Relaxed structures: R-3m Ba3P2O8(01-15) on I-42d CuInSe2(103)

1 cell of Ba3P2O8(01-15) on 1 of CuInSe2(103), with [2-1-10] along [010]; the film is strained by +3.8% and −1.9% in the plane and −0.1% along its normal. The learned potential PET-MAD placed the film on the substrate, for up to three pairs of terminations. DFT then relaxed up to 6 Å on each side of the interface, with the rest of the substrate held and the rest of the film rigid, and the same atoms of each slab alone.

The interface (18 Ba, 14 Cu, 14 In, 48 O, 12 P and 28 Se atoms), relaxed in r2SCAN+rVV10:
134
Lattice="5.7861 0 0 -2.893 10.4423 0 0 0 56" pbc="T T F"
Se 4.511 4.413 7.397
Se 4.524 0.731 8.192
Cu 2.993 5.796 8.261
Cu 3.323 2.751 8.607
In 0.45 9.316 9.336
Se 1.503 6.925 9.513
In -0.106 4.821 9.634
Se 1.427 2.701 10.039
Cu 5.545 0.83 10.345
Se -1.619 9.345 10.905
Cu 2.996 7.281 11.396
Se -1.421 5.368 11.848
In 2.863 3.25 12.133
Se 4.518 1.246 12.519
In 0 9.687 12.955
Se 1.446 7.532 13.26
Cu 0 5.668 13.759
Se 1.272 3.658 14.161
Cu 0 1.649 14.563
Se -1.446 10.227 15.063
In 2.893 8.072 15.368
Se -1.272 6.063 15.77
In 2.893 4.053 16.172
Se 4.34 1.898 16.477
Cu 2.893 0.034 16.976
Se 1.272 8.467 17.379
Cu 0 6.458 17.781
Se 1.446 4.593 18.28
In 0 2.439 18.585
Se 1.621 0.429 18.987
In 2.893 8.862 19.39
Se -1.446 6.707 19.694
Cu 2.893 4.843 20.194
Se 4.165 2.834 20.596
Cu 2.893 0.824 20.998
Se 1.446 9.402 21.497
In 0 7.248 21.802
Se 1.621 5.238 22.205
In 0 3.229 22.607
Se 1.446 1.074 22.912
Cu 2.893 9.652 23.411
Se -1.621 7.643 23.813
Cu 2.838 5.681 24.242
Se 4.279 3.785 24.654
In 2.902 1.59 25.001
Se 1.621 10.016 25.391
In -0.068 8.085 25.894
Se 1.41 5.925 26.177
Cu -0.021 4.031 26.495
Se 1.199 2.009 26.939
Cu -2.835 10.377 27.414
Se -1.437 8.531 28.101
In 2.901 6.407 28.255
Se 4.545 4.443 28.513
In 3.049 2.345 28.728
Se 4.15 0.109 29.084
O 2.135 6.318 30.321
O 1.783 2.678 30.56
O 4.21 2.783 31.198
O 2.805 8.554 31.273
Ba -0.146 8.826 31.388
Ba 0.15 4.654 31.598
P 2.644 7.069 31.6
P 2.815 2.498 31.725
Ba -0.071 0.729 31.822
O 2.723 1.017 32.183
O 3.976 6.518 32.154
O 1.498 6.844 32.634
O 2.432 3.436 32.873
O -0.168 2.4 33.802
O -1.717 9.614 33.9
O 1.517 9.66 33.877
O -0.126 4.864 34.36
Ba 2.801 5.286 34.649
P 2.78 9.44 34.746
Ba 2.773 1.182 34.884
P -0.126 3.417 34.942
Ba -0.079 7.597 34.982
O 2.77 7.978 35.283
O 1.144 3.216 35.816
O 4.394 3.221 35.818
O 2.768 10.433 35.929
O -0.127 9.334 36.922
O -1.391 6.111 37.031
O 1.143 6.111 37.032
O 2.772 1.324 37.582
Ba -0.125 1.717 37.866
P -0.124 5.881 37.896
Ba 2.771 8.095 38.002
Ba 2.77 4.031 38.136
P -0.124 10.307 38.109
O -0.125 4.422 38.42
O -1.392 10.083 38.974
O 1.144 10.078 38.972
O -0.125 6.852 39.086
O 2.766 5.753 40.078
O 1.502 2.53 40.187
O 4.036 2.53 40.188
O 2.772 8.185 40.739
Ba -0.125 8.579 41.023
P 2.769 2.301 41.053
Ba -0.122 4.514 41.158
Ba -0.123 0.45 41.292
P 2.769 6.727 41.266
O 2.768 0.841 41.576
O -1.749 6.497 42.128
O 1.501 6.502 42.13
O 2.768 3.271 42.242
O -0.127 2.172 43.235
O -1.75 9.392 43.345
O 1.502 9.392 43.343
O -0.113 4.616 43.88
Ba 2.8 5.04 44.092
P 2.767 9.198 44.221
Ba 2.751 0.931 44.338
P -0.137 3.159 44.415
Ba -0.101 7.336 44.58
O 2.763 7.76 44.817
O 4.368 2.931 45.257
O 1.13 2.956 45.298
O 2.748 10.217 45.367
O -0.285 9.243 46.321
O -1.492 5.674 46.382
O 1.008 5.925 46.841
O 2.79 1.201 47.137
Ba -0.189 1.369 47.37
Ba 2.625 3.812 47.403
P -0.369 5.535 47.485
Ba 2.953 7.956 47.584
P -0.151 10.125 47.59
O -0.274 4.043 47.928
O 1.173 9.835 48.297
O -1.418 9.982 48.439
O -0.796 6.455 48.607

The strained slab of R-3m Ba3P2O8(01-15) alone (18 Ba, 48 O and 12 P atoms), relaxed in r2SCAN+rVV10:
78
Lattice="5.7861 0 0 -2.893 10.4423 0 0 0 32" pbc="T T F"
O 2.064 6.143 6.979
O 1.436 2.629 7.154
O 4.027 2.758 7.281
O 2.569 8.555 7.661
P 2.705 2.48 7.995
Ba 0.009 4.649 8.011
P 2.483 7.063 8.103
Ba 5.561 0.791 8.21
Ba -0.306 8.79 8.171
O 2.748 0.96 8.451
O 3.86 6.682 8.75
O 1.359 6.921 9.206
O 2.582 3.363 9.267
O -0.186 2.39 10.214
O -1.805 9.644 10.285
O 1.433 9.671 10.323
O -0.169 4.847 10.767
Ba 2.745 5.272 11.014
Ba 2.712 1.232 11.247
P 2.713 9.445 11.168
P -0.168 3.409 11.362
Ba -0.139 7.56 11.482
O 2.734 7.988 11.705
O 1.103 3.213 12.237
O 4.353 3.218 12.239
O 2.727 10.429 12.351
O -0.168 9.331 13.343
O -1.433 6.108 13.452
O 1.102 6.108 13.453
O 2.73 1.32 14.004
Ba -0.166 1.714 14.288
P -0.166 5.878 14.317
Ba 2.73 8.092 14.423
P -0.166 10.304 14.53
Ba 2.728 4.027 14.557
O -0.166 4.419 14.841
O -1.434 10.079 15.395
O 1.103 10.074 15.393
O -0.166 6.848 15.507
O 2.725 5.75 16.5
O 1.46 2.527 16.608
O 3.995 2.527 16.61
O 2.73 8.182 17.16
Ba -0.166 8.575 17.444
P 2.727 2.297 17.474
Ba -0.163 4.511 17.58
Ba 5.621 0.446 17.714
P 2.728 6.723 17.687
O 2.727 0.838 17.997
O -1.79 6.493 18.55
O 1.46 6.498 18.552
O 2.727 3.268 18.663
O -0.168 2.169 19.656
O -1.791 9.388 19.766
O 1.46 9.388 19.765
O -0.155 4.613 20.301
Ba 2.759 5.037 20.513
P 2.725 9.194 20.642
Ba 2.709 0.927 20.759
P -0.179 3.155 20.836
Ba -0.142 7.333 21.002
O 2.721 7.757 21.238
O 4.327 2.928 21.678
O 1.089 2.953 21.719
O 2.707 10.213 21.788
O -0.327 9.239 22.742
O -1.534 5.671 22.803
O 0.967 5.921 23.262
O 2.749 1.198 23.558
Ba -0.23 1.366 23.792
Ba 2.584 3.808 23.824
P -0.41 5.532 23.906
Ba 2.911 7.952 24.005
P -0.193 10.122 24.012
O -0.315 4.039 24.349
O 1.132 9.832 24.718
O -1.46 9.979 24.86
O -0.837 6.452 25.028

The interface (18 Ba, 14 Cu, 14 In, 48 O, 12 P and 28 Se atoms), relaxed in r2SCAN+rVV10:
134
Lattice="5.7861 0 0 -2.893 10.4423 0 0 0 56" pbc="T T F"
Se 1.65 6.345 7.413
Se 1.608 2.144 8.237
In 0.486 4.49 8.472
Se -1.49 8.426 9.14
In 0.384 0.287 9.466
Cu 2.697 6.506 9.512
Se 4.181 4.542 10.03
Cu 2.765 2.543 10.312
Se 4.184 0.664 11.021
In -0.015 8.8 11.23
Se 1.637 6.852 11.676
In -0.037 4.88 12.082
Se 1.446 2.746 12.357
Cu -0.003 0.86 12.833
Se -1.621 9.291 13.276
Cu 2.893 7.282 13.678
Se -1.446 5.418 14.177
In 2.893 3.263 14.482
Se 4.514 1.254 14.885
In 0 9.687 15.287
Se 1.446 7.532 15.592
Cu 0 5.668 16.091
Se 1.272 3.658 16.493
Cu 0 1.649 16.895
Se -1.446 10.227 17.395
In 2.893 8.072 17.7
Se -1.272 6.063 18.102
In 2.893 4.053 18.504
Se 4.34 1.898 18.809
Cu 2.893 0.034 19.309
Se 1.272 8.467 19.711
Cu 0 6.458 20.113
Se 1.446 4.593 20.612
In 0 2.439 20.917
Se 1.621 0.429 21.319
In 2.893 8.862 21.722
Se -1.446 6.707 22.027
Cu 2.893 4.843 22.526
Se 4.165 2.834 22.928
Cu 2.893 0.824 23.33
Se 1.446 9.402 23.83
In 0 7.248 24.135
Se 1.643 5.27 24.54
In 0.013 3.26 24.906
Se 1.402 1.065 25.158
Cu 3.055 9.511 25.637
Se -1.506 7.584 26.325
Cu 2.754 5.699 26.63
Se 4.232 3.804 26.908
In 2.877 1.575 27.23
Se 1.637 10.017 27.536
Cu 0.353 4.001 28.212
In 0.296 7.957 28.314
Se 1.66 5.847 28.758
Cu 5.053 1.035 29.229
Se 1.316 2.085 29.193
O -0.081 8.409 30.497
O 3.961 1.182 30.806
O 2.464 8.527 30.905
O 4.065 3.733 31.258
P 1.106 8.263 31.537
Ba 1.13 4.112 31.655
Ba 3.965 6.457 31.725
Ba -1.572 10.414 31.691
P 4.04 2.309 31.848
O 1.05 6.787 32.043
O -0.455 2.082 32.696
O 2.769 2.129 32.74
O 0.806 9.192 32.725
O 2.713 4.969 33.844
O -1.859 8.129 33.762
O -0.538 4.965 33.863
O 1.078 0.134 34.371
Ba 3.994 0.558 34.681
P 3.976 4.737 34.722
Ba 1.07 6.936 34.825
P -1.824 9.129 34.93
Ba 1.088 2.856 34.995
O 3.974 3.282 35.259
O -0.556 8.93 35.803
O 2.694 8.935 35.805
O 3.961 5.704 35.917
O 1.067 4.605 36.909
O -0.198 1.382 37.018
O 2.337 1.382 37.019
O 1.072 7.037 37.57
P 1.069 1.153 37.883
Ba -1.825 7.431 37.853
Ba 3.965 3.366 37.989
P 1.069 5.579 38.096
Ba 1.07 9.744 38.123
O -1.825 10.136 38.407
O 2.337 5.349 38.959
O -0.199 5.354 38.961
O 1.068 2.123 39.073
O 3.96 1.024 40.066
O -0.198 8.244 40.174
O 2.337 8.244 40.175
O 3.965 3.456 40.726
Ba 1.069 3.85 41.01
P 1.069 8.014 41.04
Ba -1.821 10.227 41.146
P 3.962 1.998 41.253
Ba 3.963 6.163 41.28
O 1.069 6.555 41.563
O 2.694 1.773 42.117
O 5.231 1.768 42.116
O 1.068 8.985 42.229
O -1.826 7.886 43.222
O -0.556 4.663 43.332
O 2.695 4.663 43.331
O -1.813 10.329 43.867
Ba 3.993 0.311 44.079
P 3.96 4.469 44.208
Ba 1.051 6.644 44.325
P -1.837 8.872 44.402
Ba 1.093 2.607 44.568
O 3.956 3.031 44.804
O 2.668 8.645 45.244
O -0.57 8.669 45.285
O 3.941 5.488 45.354
O 0.908 4.514 46.308
O 5.487 0.945 46.369
O 2.202 1.196 46.828
O 1.09 6.915 47.124
Ba -1.889 7.083 47.358
Ba 0.925 9.525 47.39
P 0.825 0.806 47.472
Ba 4.146 3.227 47.571
P 1.042 5.396 47.578
O -1.974 9.756 47.915
O 2.367 5.106 48.284
O -0.225 5.254 48.426
O 0.398 1.726 48.594
